Relaxed point defects in CdC2O2N2H6I2 (P-1)

Each is one defect in a periodic cell, named by the atoms that it adds and removes. Nearby atoms may have rearranged, and its site needn't be the most stable one. Unless it was free, the lattice is the bulk crystal's, which may come from another functional.

Cl in place of one O atom (C10Cd5ClH30I10N10O9, atomic moments summing to 0.6 μB), loosely relaxed in r2SCAN+rVV10:
75
Lattice="5.4502 -3.997 -7.3414 7.8261 7.1635 -0.3075 7.5564 -3.7705 7.235" pbc="T T T"
H 10.185 0.427 -6.436
I 7.584 -2.537 -6.01
O 13.183 1.772 -5.825
C 9.681 0.879 -5.571
N 14.016 0.1 -4.539
H 10.283 -0.664 -4.419
N 9.794 0.223 -4.435
H 12.25 2.528 -4.412
N 6.102 0.362 -4.058
H 8.585 -4.851 -4.042
H 6.791 -0.354 -3.854
H 13.553 0.446 -3.691
H 9.34 0.551 -3.574
N 11.773 2.867 -3.566
H 11.26 3.741 -3.602
H 11.841 -3.734 -3.331
H 5.473 0.562 -3.277
N 7.693 2.962 -3.331
N 8.133 -4.523 -3.18
H 7.657 -3.628 -3.188
C 16.069 1.98 -2.355
C 11.912 2.239 -2.421
O 16.676 0.882 -2.257
O 12.59 1.184 -2.291
C 12.467 -5.259 -2.168
C 7.776 2.293 -2.204
O 8.389 1.197 -2.085
O 4.183 1.251 -1.937
I 10.351 -1.841 -1.693
I 9.883 5.469 -1.721
I 14.518 -2.046 -1.576
H 11.388 2.678 -1.562
H 11.941 -4.815 -1.312
I 6.242 -1.905 -1.32
H 7.259 2.738 -1.344
H 7.755 -4.728 -1.176
Cd 12.496 -0.185 -0.471
Cd 16.659 -0.469 -0.352
Cd 8.316 -0.196 -0.197
Cd 4.174 -0.168 -0.06
H 13.094 4.101 0.822
H 8.905 4.256 0.786
H 9.247 -3.204 0.899
I 14.561 1.23 1.011
I 10.933 -6.014 1.139
H 13.675 -3.834 1.112
I 10.459 1.339 1.08
I 6.285 1.507 1.158
Cl 12.048 -2.136 1.51
O 16.615 -1.806 1.555
C 8.403 4.713 1.649
O 8.31 -1.571 1.717
C 8.841 -2.71 1.791
O 4.102 -1.535 1.844
C 13.084 -3.483 1.95
C 4.745 -2.609 1.981
H 13.179 3.032 2.847
H 9.073 3.221 2.834
N 12.681 3.914 2.818
H 9.406 -4.284 2.918
N 8.964 -3.371 2.924
H 15.679 -1.153 3.037
H 7.384 -0.925 3.181
H 11.14 -1.068 3.295
H 12.197 4.238 3.666
H 8.584 -3.012 3.808
H 14.742 0.068 3.885
N 6.903 -0.611 4.034
N 10.819 -0.749 4.204
H 10.356 0.15 4.279
O 7.667 -2.332 5.305
C 11.117 -1.43 5.294
I 13.27 1.799 5.624
H 10.755 -0.981 6.229
Cd 7.55 -3.754 7.175

Cl in place of one O atom (C20Cd10ClH60I20N20O19, charge -1), relaxed in r2SCAN+rVV10:
150
Lattice="11.2159 3.5138 7.0103 3.8968 -11.0548 7.4597 5.9571 -11.4021 -7.1995" pbc="T T T"
H 6.574 -8.387 -3.995
H 9.188 -12.256 -3.915
N 8.715 -11.943 -3.057
H 8.221 -11.058 -3.059
H 6.527 -7.045 -2.895
C 8.787 -12.632 -1.938
C 4.311 -5.139 -1.851
O 9.413 -13.72 -1.839
O 8.937 -6.452 -1.811
O 4.863 -6.264 -1.777
I 10.935 -9.422 -1.339
H 12.373 -12.334 -1.128
H 8.254 -12.211 -1.077
I 6.736 -9.487 -1.064
H 8.774 -19.45 -0.866
H 3.942 -4.629 -0.949
Cd 12.972 -7.714 -0.122
Cd 9.29 -15.112 0.012
Cd 8.849 -7.698 0
Cd 4.679 -7.601 0.118
H 14.02 -10.667 1.02
H 9.454 -3.092 0.997
H 9.961 -10.594 1.144
I 15.122 -6.163 1.146
H 5.342 -3.052 1.099
I 15.596 -13.501 1.225
H 5.642 -10.533 1.315
I 10.957 -6.052 1.298
I 11.395 -13.606 1.384
I 7.257 -13.326 1.449
I 6.766 -6.028 1.401
I 2.608 -5.794 1.4
I 11.979 -20.995 1.491
H 11.234 -18.075 1.715
Cl 8.833 -16.919 1.726
O 17 -9.262 1.654
C 17.667 -10.322 1.783
O 12.935 -9.111 1.797
O 4.156 -1.553 1.838
O 8.298 -1.585 1.768
O 13.655 -16.531 1.872
C 13.521 -10.22 1.89
O 8.871 -9.049 1.931
C 8.928 -2.671 1.864
C 9.47 -10.15 2.02
O 4.515 -8.975 2.024
C 4.812 -2.622 1.958
C 14.169 -17.653 2.079
C 5.166 -10.044 2.173
C 10.992 -17.658 2.685
H 13.629 -4.328 2.849
N 13.118 -3.453 2.833
N 17.815 -10.947 2.928
H 11.27 -16.641 2.965
H 14.062 -11.811 3.006
H 18.316 -11.829 2.958
N 13.596 -10.911 3.009
H 9.51 -4.247 2.979
N 9.014 -3.363 2.981
H 10.036 -11.736 3.124
N 9.571 -10.835 3.14
H 16.036 -8.597 3.125
H 5.43 -4.16 3.107
N 4.924 -3.281 3.091
N 14.09 -18.285 3.238
H 7.326 -0.966 3.225
H 14.525 -19.195 3.327
H 16.529 -15.995 3.307
N 5.344 -10.634 3.336
H 11.972 -8.479 3.266
H 5.838 -11.519 3.37
H 7.907 -8.398 3.377
H 3.605 -8.24 3.461
N 10.664 -18.461 3.642
H 8.306 -15.941 3.577
H 12.698 -3.11 3.704
H 17.347 -10.624 3.784
H 8.535 -3.065 3.841
H 13.151 -10.587 3.877
H 4.434 -2.974 3.94
N 10.992 -0.755 3.908
H 15.251 -15.041 4.041
H 9.108 -10.528 4.005
N 15.558 -8.289 3.98
H 15.013 -7.435 3.955
H 13.58 -17.907 4.06
N 15.95 -15.771 4.125
N 11.497 -8.165 4.121
H 10.997 -7.283 4.104
N 6.842 -0.67 4.082
H 6.35 0.217 4.087
H 4.89 -10.283 4.189
N 7.466 -8.063 4.245
H 7.015 -7.154 4.247
N 3.158 -7.891 4.318
H 2.676 -6.998 4.298
N 8.005 -15.551 4.477
H 7.567 -14.637 4.497
N 12.082 -15.641 4.594
H 11.858 -14.668 4.806
C 15.725 -8.913 5.13
C 11.108 -1.392 5.055
O 11.757 -2.46 5.196
C 6.941 -1.356 5.204
C 16.068 -16.423 5.259
O 16.43 -9.946 5.261
C 11.617 -8.815 5.261
O 7.575 -2.438 5.304
O 16.893 -17.359 5.446
O 12.262 -9.888 5.384
C 7.565 -8.734 5.372
O 8.141 -9.849 5.467
C 3.294 -8.52 5.465
I 18.302 -13.063 5.588
O 3.919 -9.608 5.583
C 12.453 -16.252 5.662
I 9.067 1.958 5.682
I 13.761 -5.558 5.781
I 14.255 -12.891 5.939
I 5.461 -5.451 5.938
I 9.637 -5.466 5.858
H 10.583 -0.94 5.907
H 15.193 -8.482 5.988
H 15.394 -16.106 6.065
I 10.125 -12.863 6.071
I 5.947 -12.818 6.099
H 11.102 -8.367 6.121
H 7.098 -8.264 6.249
H 12.483 -15.752 6.648
Cd 16.4 -11.374 7.148
Cd 11.698 -3.817 7.128
Cd 7.536 -3.809 7.232
Cd 12.237 -11.239 7.323
Cd 8.085 -11.237 7.373
H 12.221 0.63 8.121
H 17.355 -14.33 8.279
H 12.799 -6.707 8.332
H 8.771 -6.779 8.491
I 14.322 -9.615 8.556
I 10.163 -9.57 8.674
O 16.271 -12.767 9.045
O 11.639 -5.181 9.059
C 16.887 -13.861 9.153
C 12.278 -6.257 9.188
H 12.884 -7.793 10.348
N 12.39 -6.908 10.329
H 15.372 -12.127 10.516
H 11.917 -6.584 11.183
H 14.385 -10.93 11.339
Cd 15.073 -7.549 14.421

Cl in place of one O atom (C10Cd5ClH30I10N10O9, charge +1), loosely relaxed in HSE06:
75
Lattice="5.4502 -3.997 -7.3414 7.8261 7.1635 -0.3075 7.5564 -3.7705 7.235" pbc="T T T"
H 10.369 0.466 -6.388
I 7.545 -2.475 -6.026
O 13.252 1.773 -5.88
C 9.799 0.868 -5.544
N 14.025 0.081 -4.6
H 12.367 2.659 -4.515
H 10.374 -0.699 -4.427
N 9.858 0.169 -4.437
H 8.663 -4.857 -4.03
N 5.624 0.103 -3.866
H 13.582 0.45 -3.758
N 11.872 2.997 -3.683
H 11.301 3.826 -3.743
H 6.187 -0.697 -3.564
H 9.349 0.447 -3.595
N 7.726 2.929 -3.382
H 11.854 -3.738 -3.337
N 8.223 -4.519 -3.169
H 7.745 -3.63 -3.183
H 5.027 0.586 -3.144
C 11.98 2.366 -2.547
O 12.686 1.339 -2.4
C 16.117 1.968 -2.357
C 7.767 2.246 -2.261
O 16.704 0.869 -2.248
O 8.317 1.127 -2.156
O 4.172 1.322 -1.975
H 11.41 2.779 -1.709
I 9.974 5.54 -1.72
I 10.46 -1.821 -1.587
H 11.872 -4.894 -1.375
I 14.504 -2.018 -1.438
H 7.263 2.706 -1.404
I 6.312 -1.961 -1.258
H 7.785 -4.745 -1.189
Cd 12.544 -0.019 -0.642
Cd 16.719 -0.487 -0.347
Cd 8.37 -0.188 -0.207
Cd 4.196 -0.165 0.005
H 8.974 4.262 0.746
H 13.102 4.092 0.839
H 9.181 -3.231 0.871
I 14.592 1.196 0.989
I 10.525 1.322 1.02
I 10.978 -5.945 1.082
I 6.29 1.481 1.095
H 13.755 -3.804 1.391
O 16.706 -1.839 1.574
C 8.454 4.712 1.599
Cl 12.183 -2.047 1.673
O 8.413 -1.548 1.736
C 12.572 4.534 1.688
C 8.835 -2.725 1.78
O 4.119 -1.554 1.863
C 13.152 -3.312 2.152
H 13.153 2.997 2.841
H 9.103 3.219 2.787
N 12.658 3.876 2.816
H 9.273 -4.364 2.854
N 8.926 -3.416 2.892
H 15.764 -1.164 3.008
H 7.447 -0.876 3.175
H 10.637 -1.098 3.361
H 12.184 4.201 3.665
H 8.561 -3.058 3.78
H 14.834 0.064 3.846
N 6.941 -0.596 4.018
N 10.561 -0.747 4.301
H 10.073 0.129 4.449
C 6.997 -1.297 5.125
O 7.647 -2.36 5.246
C 11.091 -1.372 5.322
I 13.289 1.798 5.642
H 10.921 -0.891 6.288
Cd 7.589 -3.761 7.12

Cl in place of one O atom (C10Cd5ClH30I10N10O9, atomic moments summing to 0.6 μB), loosely relaxed in HSE06:
75
Lattice="5.4502 -3.997 -7.3414 7.8261 7.1635 -0.3075 7.5564 -3.7705 7.235" pbc="T T T"
H 10.233 0.447 -6.42
I 7.562 -2.544 -6.03
O 13.198 1.76 -5.814
C 9.703 0.877 -5.563
N 13.988 0.069 -4.543
H 10.302 -0.67 -4.429
N 9.795 0.203 -4.442
H 12.286 2.541 -4.413
N 6.065 0.306 -4.075
H 8.621 -4.835 -4.043
H 6.732 -0.431 -3.895
H 13.524 0.408 -3.698
H 9.335 0.519 -3.585
N 11.806 2.879 -3.572
H 11.289 3.746 -3.616
H 11.836 -3.721 -3.301
H 5.421 0.47 -3.306
N 7.73 2.983 -3.321
N 8.169 -4.502 -3.187
H 7.689 -3.614 -3.204
C 16.079 1.991 -2.372
C 11.9 2.234 -2.44
O 16.684 0.903 -2.26
O 12.567 1.182 -2.308
C 12.432 -5.272 -2.174
C 7.806 2.306 -2.204
O 8.407 1.213 -2.093
O 4.156 1.26 -1.92
I 10.369 -1.824 -1.664
I 9.898 5.472 -1.695
I 14.536 -2.009 -1.557
H 11.352 2.66 -1.593
H 11.874 -4.86 -1.327
I 6.259 -1.89 -1.298
H 7.297 2.754 -1.344
H 7.742 -4.725 -1.205
Cd 12.496 -0.19 -0.496
Cd 16.666 -0.463 -0.348
Cd 8.319 -0.192 -0.205
Cd 4.173 -0.166 -0.053
H 13.106 4.108 0.835
H 8.939 4.27 0.808
H 9.257 -3.175 0.923
I 14.539 1.21 0.984
I 10.921 -6.017 1.127
H 13.723 -3.74 1.072
I 10.467 1.325 1.052
I 6.266 1.5 1.136
Cl 12.051 -2.134 1.552
O 16.63 -1.82 1.561
O 8.313 -1.561 1.735
C 8.41 4.706 1.661
C 8.828 -2.699 1.811
C 13.096 -3.462 1.908
O 4.11 -1.545 1.853
C 4.743 -2.615 1.988
H 13.151 3.014 2.839
H 9.049 3.196 2.829
N 12.654 3.892 2.812
H 9.357 -4.294 2.915
N 8.912 -3.388 2.924
H 15.701 -1.133 3.045
H 7.405 -0.879 3.205
H 11.188 -1.029 3.33
H 12.175 4.218 3.657
H 8.526 -3.038 3.805
H 14.791 0.093 3.905
N 6.911 -0.587 4.053
N 10.852 -0.722 4.232
H 10.378 0.168 4.308
O 7.626 -2.34 5.291
C 11.1 -1.426 5.314
I 13.275 1.808 5.641
H 10.705 -1.002 6.243
Cd 7.545 -3.755 7.173

Cl in place of one O atom (C10Cd5ClH30I10N10O9, charge -1), loosely relaxed in HSE06:
75
Lattice="5.4502 -3.997 -7.3414 7.8261 7.1635 -0.3075 7.5564 -3.7705 7.235" pbc="T T T"
H 10.322 0.413 -6.351
I 7.562 -2.476 -6.119
O 13.187 1.827 -5.8
C 9.731 0.917 -5.576
N 13.921 0.09 -4.554
N 9.657 0.292 -4.424
H 12.19 2.526 -4.391
H 5.887 -1.013 -4.286
H 10.111 -0.603 -4.316
H 8.602 -4.829 -4.077
N 6.075 -0.053 -4.027
H 13.459 0.42 -3.702
H 9.129 0.663 -3.615
N 11.646 2.794 -3.567
H 10.991 3.559 -3.644
H 11.864 -3.657 -3.327
H 7.625 -3.624 -3.261
N 8.123 -4.501 -3.234
H 5.775 0.253 -3.107
N 7.557 2.947 -3.1
C 16.07 2.027 -2.4
C 11.725 2.121 -2.449
O 16.732 0.977 -2.261
O 12.492 1.145 -2.279
C 12.459 -5.201 -2.193
O 8.321 1.089 -2.068
O 4.303 1.204 -1.962
C 7.914 2.325 -2.04
I 10.305 -1.876 -1.786
I 14.573 -2.005 -1.69
I 9.883 5.528 -1.717
H 11.069 2.459 -1.641
H 11.953 -4.75 -1.333
H 7.709 -4.7 -1.244
I 6.21 -2.02 -1.242
H 7.901 2.802 -1.049
Cd 12.443 -0.286 -0.426
Cd 16.643 -0.389 -0.346
Cd 8.339 -0.183 -0.254
Cd 4.201 -0.19 -0.079
H 12.988 4.035 0.818
H 8.889 4.314 0.805
H 9.309 -3.123 0.906
I 14.54 1.225 0.913
I 10.4 1.447 1.029
I 10.974 -5.91 1.169
I 6.22 1.455 1.171
Cl 12.018 -2.036 1.348
H 14.348 -3.337 1.369
O 16.737 -1.76 1.445
O 8.306 -1.527 1.685
C 12.51 4.516 1.676
C 8.367 4.752 1.662
C 8.841 -2.654 1.776
O 4.066 -1.569 1.845
C 14.048 -2.968 2.341
H 14.344 -1.981 2.695
H 13.128 3.008 2.848
H 8.964 3.205 2.806
N 12.653 3.898 2.822
H 9.347 -4.244 2.895
N 8.887 -3.345 2.891
H 11.37 -1.15 3.202
H 7.384 -0.847 3.169
H 12.214 4.251 3.677
H 8.477 -3 3.762
N 6.915 -0.538 4.024
N 11.062 -0.795 4.11
H 10.612 0.108 4.159
H 14.855 0.132 4.363
C 11.296 -1.456 5.219
O 7.618 -2.29 5.266
I 13.252 1.916 5.667
H 10.934 -0.966 6.131
Cd 7.525 -3.706 7.16

Co in place of one Cd atom (C10Cd4CoH30I10N10O10, charge +1, atomic moments summing to 2.1 μB), relaxed in r2SCAN+rVV10:
75
Lattice="5.4502 -3.997 -7.3414 7.8261 7.1635 -0.3075 7.5564 -3.7705 7.235" pbc="T T T"
H 10.145 0.364 -6.391
I 7.38 -2.529 -6.21
O 13.256 1.933 -5.945
C 9.602 0.803 -5.543
N 13.878 0.178 -4.628
H 10.159 -0.763 -4.399
H 6.137 -0.583 -4.356
N 9.645 0.111 -4.422
H 12.246 2.503 -4.307
H 8.602 -4.881 -4.056
H 13.476 0.542 -3.754
H 9.178 0.43 -3.563
H 5.23 0.644 -3.49
N 11.739 2.753 -3.453
H 11.189 3.603 -3.468
N 7.604 2.85 -3.291
N 8.141 -4.554 -3.197
H 7.623 -3.683 -3.221
H 11.987 -3.855 -3.146
C 16.109 1.988 -2.352
C 11.878 2.095 -2.317
O 16.775 0.928 -2.21
O 12.593 1.07 -2.192
C 7.711 2.183 -2.158
O 8.312 1.083 -2.052
C 12.49 -5.398 -1.969
O 4.282 1.269 -1.984
I 14.618 -2.025 -1.677
I 9.72 5.619 -1.582
I 10.41 -1.954 -1.498
I 6.169 -1.852 -1.451
H 11.31 2.494 -1.467
H 7.227 2.643 -1.286
H 7.768 -4.718 -1.189
H 12.053 -4.865 -1.117
Cd 16.627 -0.461 -0.315
Cd 12.516 -0.316 -0.278
Co 13.005 -7.764 -0.106
Cd 8.318 -0.286 -0.135
Cd 4.208 -0.139 -0.099
H 8.782 4.265 0.706
H 13.064 4.115 0.777
H 13.605 -3.246 0.872
I 14.664 1.252 1.041
H 9.523 -3.097 1.052
I 10.423 1.349 1.083
I 11.119 -6.219 1.167
I 6.209 1.416 1.258
O 16.551 -1.872 1.571
O 12.521 -1.686 1.639
C 8.344 4.797 1.558
C 13.121 -2.786 1.744
O 8.24 -1.673 1.778
O 4.057 -1.531 1.796
C 8.955 -2.698 1.903
C 4.723 -2.591 1.939
H 8.847 3.251 2.734
H 13.21 3.08 2.808
N 12.692 3.951 2.785
N 13.228 -3.453 2.877
N 9.094 -3.356 3.038
H 9.645 -4.206 3.052
H 15.602 -1.247 3.076
H 11.653 -1.034 3.15
H 7.357 -1.145 3.34
H 12.23 4.278 3.644
H 8.588 -3.107 3.893
H 14.695 -0.021 3.942
N 11.187 -0.715 4.009
H 10.672 0.159 3.986
N 6.956 -0.782 4.215
C 11.23 -1.406 5.131
O 7.576 -2.534 5.529
I 13.455 1.927 5.796
H 10.687 -0.967 5.979

Co in place of one Cd atom (C10Cd4CoH30I10N10O10, charge -1, atomic moments summing to 2 μB), loosely relaxed in r2SCAN+rVV10:
75
Lattice="5.4502 -3.997 -7.3414 7.8261 7.1635 -0.3075 7.5564 -3.7705 7.235" pbc="T T T"
Co 5.452 -3.995 -7.339
H 10.088 0.377 -6.36
I 7.471 -2.446 -6.195
O 13.265 1.941 -5.899
C 9.563 0.816 -5.501
N 13.94 0.155 -4.651
H 6.198 -0.621 -4.41
N 9.693 0.165 -4.361
H 12.338 2.51 -4.359
H 10.196 -0.715 -4.35
H 8.586 -4.861 -4.083
H 13.516 0.473 -3.775
H 9.217 0.475 -3.505
H 5.302 0.605 -3.518
N 11.863 2.802 -3.492
H 11.367 3.689 -3.496
H 7.627 -3.639 -3.261
N 7.538 2.885 -3.257
N 8.126 -4.521 -3.228
H 11.912 -3.838 -3.088
C 16.089 2.015 -2.383
C 11.948 2.131 -2.363
O 16.732 0.945 -2.248
O 12.573 1.046 -2.241
C 7.69 2.23 -2.122
C 12.467 -5.422 -1.964
O 8.305 1.136 -2.024
O 4.371 1.288 -2.022
I 14.6 -1.995 -1.698
I 9.862 5.487 -1.692
I 10.385 -1.951 -1.46
H 11.421 2.579 -1.51
I 6.232 -1.841 -1.406
H 7.762 -4.682 -1.216
H 7.225 2.695 -1.242
H 12.017 -4.939 -1.087
Cd 16.753 -0.482 -0.327
Cd 12.54 -0.352 -0.329
Cd 8.3 -0.241 -0.079
Cd 4.098 -0.107 -0.075
H 8.814 4.335 0.673
H 13.607 -3.299 0.829
H 13.068 4.081 0.804
I 14.595 1.23 0.985
I 10.448 1.344 1.045
H 9.412 -3.182 1.096
I 10.965 -6.094 1.274
I 6.225 1.379 1.275
C 8.365 4.818 1.55
O 16.461 -1.891 1.609
O 12.527 -1.741 1.611
C 13.142 -2.834 1.708
O 8.261 -1.648 1.827
O 4.1 -1.546 1.836
C 8.887 -2.734 1.949
C 4.742 -2.617 1.971
H 8.92 3.235 2.674
N 13.293 -3.487 2.844
H 13.202 3.037 2.847
N 12.704 3.92 2.815
H 9.466 -4.292 3.082
N 8.971 -3.405 3.079
H 15.53 -1.208 3.105
H 11.615 -1.078 3.092
H 7.318 -1.075 3.361
H 12.244 4.26 3.67
H 8.496 -3.113 3.945
N 11.14 -0.767 3.947
H 10.637 0.113 3.936
H 14.634 0.018 3.997
N 6.894 -0.757 4.238
C 11.269 -1.419 5.088
O 7.568 -2.544 5.484
I 13.365 1.844 5.787
H 10.744 -0.979 5.947

Co in place of one Cd atom (C10Cd4CoH30I10N10O10, atomic moments summing to 2.9 μB), loosely relaxed in r2SCAN+rVV10:
75
Lattice="5.4502 -3.997 -7.3414 7.8261 7.1635 -0.3075 7.5564 -3.7705 7.235" pbc="T T T"
H 10.105 0.365 -6.386
I 7.484 -2.434 -6.152
O 13.293 1.978 -5.964
C 9.584 0.811 -5.528
N 13.853 0.197 -4.659
H 10.183 -0.733 -4.379
H 6.181 -0.592 -4.385
N 9.689 0.152 -4.391
H 12.223 2.575 -4.317
H 8.599 -4.861 -4.067
H 13.449 0.56 -3.786
H 9.218 0.465 -3.532
H 5.266 0.625 -3.505
N 11.74 2.823 -3.45
H 11.211 3.687 -3.433
N 7.569 2.863 -3.271
N 8.135 -4.531 -3.211
H 7.636 -3.649 -3.237
H 12.027 -3.868 -3.112
C 16.102 2.004 -2.368
C 11.878 2.136 -2.331
O 16.755 0.938 -2.231
O 12.559 1.086 -2.23
C 7.703 2.202 -2.138
O 8.323 1.111 -2.034
O 4.324 1.277 -1.997
C 12.495 -5.428 -1.942
I 14.556 -1.992 -1.73
I 9.787 5.565 -1.624
I 10.396 -1.959 -1.487
H 11.336 2.539 -1.465
I 6.197 -1.83 -1.41
H 7.222 2.659 -1.263
H 7.768 -4.7 -1.202
H 12.066 -4.894 -1.087
Cd 16.691 -0.505 -0.354
Cd 12.528 -0.322 -0.304
Cd 8.306 -0.279 -0.107
Cd 4.155 -0.096 -0.056
H 8.767 4.292 0.674
H 13.064 4.097 0.789
H 13.609 -3.261 0.85
I 14.638 1.226 0.998
H 9.498 -3.141 1.05
I 10.436 1.354 1.073
I 11.044 -6.169 1.21
I 6.273 1.382 1.315
C 8.338 4.826 1.529
O 16.507 -1.879 1.584
O 12.509 -1.714 1.62
C 13.128 -2.804 1.725
O 8.276 -1.688 1.816
O 4.076 -1.541 1.819
C 8.957 -2.739 1.917
C 4.729 -2.607 1.955
H 8.808 3.264 2.697
H 13.195 3.047 2.824
N 12.696 3.929 2.798
N 13.263 -3.466 2.858
H 9.624 -4.29 3.018
N 9.095 -3.426 3.035
H 15.565 -1.228 3.092
H 11.614 -1.067 3.119
H 7.385 -1.164 3.372
H 12.231 4.259 3.654
H 8.611 -3.179 3.902
N 11.144 -0.754 3.978
H 14.651 -0.011 3.972
H 10.65 0.132 3.967
N 6.981 -0.801 4.245
C 11.248 -1.413 5.114
O 7.541 -2.58 5.55
I 13.347 1.833 5.739
H 10.727 -0.968 5.973
Co 15.379 3.393 6.926

Co in place of one Cd atom (C10Cd4CoH30I10N10O10, charge +1, atomic moments summing to 2.1 μB), relaxed in HSE06:
75
Lattice="5.4502 -3.997 -7.3414 7.8261 7.1635 -0.3075 7.5564 -3.7705 7.235" pbc="T T T"
Co 5.453 -3.991 -7.337
H 10.217 0.404 -6.362
I 7.384 -2.5 -6.188
O 13.262 1.93 -5.929
C 9.647 0.82 -5.524
N 13.851 0.158 -4.637
H 10.172 -0.771 -4.413
H 6.126 -0.595 -4.378
N 9.655 0.098 -4.427
H 12.279 2.508 -4.305
H 8.102 2.58 -4.138
H 8.645 -4.855 -4.049
H 13.44 0.508 -3.767
H 9.18 0.402 -3.573
N 11.783 2.777 -3.455
H 11.223 3.614 -3.485
N 7.643 2.882 -3.275
N 8.188 -4.525 -3.194
H 7.674 -3.657 -3.223
H 11.992 -3.849 -3.134
C 16.119 1.999 -2.361
C 11.905 2.121 -2.323
O 16.77 0.94 -2.216
O 12.599 1.091 -2.192
C 7.705 2.176 -2.169
O 8.305 1.084 -2.068
C 12.483 -5.406 -1.98
O 4.226 1.255 -2.011
I 14.63 -2.007 -1.648
I 9.713 5.598 -1.585
I 10.437 -1.939 -1.466
H 11.342 2.529 -1.477
I 6.169 -1.84 -1.42
H 7.18 2.605 -1.307
H 7.755 -4.72 -1.211
H 12.01 -4.902 -1.134
Cd 16.639 -0.458 -0.308
Cd 12.526 -0.312 -0.257
Cd 8.314 -0.289 -0.15
Cd 4.193 -0.143 -0.102
H 8.824 4.301 0.72
H 13.079 4.116 0.797
H 13.653 -3.208 0.894
I 14.662 1.237 1.003
H 9.49 -3.131 1.063
I 10.395 1.338 1.054
I 11.119 -6.203 1.17
I 6.203 1.412 1.238
O 16.608 -1.858 1.597
C 8.35 4.804 1.567
O 12.527 -1.687 1.655
C 13.128 -2.779 1.755
O 8.233 -1.694 1.777
O 4.062 -1.545 1.801
C 8.927 -2.723 1.909
C 4.714 -2.603 1.947
H 8.841 3.245 2.72
H 13.16 3.052 2.809
N 12.645 3.92 2.78
N 13.19 -3.484 2.862
N 9.052 -3.38 3.041
H 9.612 -4.216 3.07
H 11.65 -1.005 3.158
H 7.393 -1.113 3.353
H 12.188 4.251 3.635
H 12.731 -3.182 3.725
H 8.556 -3.111 3.891
N 11.175 -0.701 4.013
H 14.708 -0.007 3.964
H 10.658 0.167 3.998
N 6.982 -0.763 4.223
C 11.185 -1.423 5.109
O 7.57 -2.533 5.514
I 13.442 1.896 5.778
H 10.615 -1.008 5.949

Co in place of one Cd atom (C10Cd4CoH30I10N10O10, atomic moments summing to 2.9 μB), relaxed in HSE06:
75
Lattice="5.4502 -3.997 -7.3414 7.8261 7.1635 -0.3075 7.5564 -3.7705 7.235" pbc="T T T"
H 10.166 0.388 -6.36
I 7.468 -2.46 -6.2
O 13.27 1.961 -5.93
C 9.616 0.813 -5.512
N 13.835 0.177 -4.654
H 10.195 -0.747 -4.387
H 6.158 -0.607 -4.402
N 9.681 0.122 -4.397
H 12.273 2.612 -4.301
H 8.636 -4.84 -4.06
H 13.418 0.529 -3.786
H 9.206 0.425 -3.542
H 5.208 0.572 -3.52
N 11.797 2.872 -3.438
H 11.277 3.738 -3.426
N 7.614 2.895 -3.262
N 8.174 -4.507 -3.208
H 7.677 -3.629 -3.233
H 12.026 -3.86 -3.115
C 16.104 2.008 -2.379
C 11.908 2.174 -2.33
O 16.742 0.943 -2.241
O 12.561 1.114 -2.231
C 7.703 2.197 -2.153
O 8.316 1.111 -2.057
C 12.494 -5.43 -1.966
O 4.284 1.278 -2.013
I 14.599 -1.982 -1.682
I 9.831 5.532 -1.607
I 10.431 -1.949 -1.462
H 11.37 2.582 -1.467
I 6.232 -1.828 -1.392
H 7.187 2.626 -1.286
H 7.749 -4.71 -1.222
H 12.026 -4.928 -1.114
Cd 16.681 -0.473 -0.327
Cd 12.517 -0.323 -0.3
Cd 8.313 -0.282 -0.115
Cd 4.154 -0.128 -0.085
H 8.808 4.325 0.7
H 13.082 4.107 0.809
H 13.645 -3.229 0.872
I 14.601 1.225 0.98
H 9.463 -3.186 1.052
I 10.402 1.347 1.05
I 11.003 -6.129 1.196
I 6.237 1.381 1.27
O 16.549 -1.88 1.601
O 12.516 -1.715 1.644
C 8.34 4.826 1.552
C 13.129 -2.8 1.739
O 8.272 -1.719 1.816
O 4.089 -1.546 1.828
C 8.925 -2.778 1.915
C 4.727 -2.611 1.965
H 8.807 3.256 2.7
N 13.218 -3.498 2.848
H 13.154 3.025 2.82
N 12.656 3.904 2.795
H 9.557 -4.341 3.011
N 9.037 -3.475 3.023
H 15.624 -1.174 3.107
H 11.625 -1.027 3.129
H 7.415 -1.133 3.372
H 12.195 4.236 3.647
H 8.562 -3.215 3.886
N 11.151 -0.724 3.984
H 14.674 0.004 3.989
H 10.637 0.146 3.975
N 6.999 -0.781 4.24
C 11.217 -1.415 5.099
O 7.565 -2.564 5.517
I 13.369 1.854 5.788
H 10.668 -0.989 5.948
Co 15.378 3.391 6.925
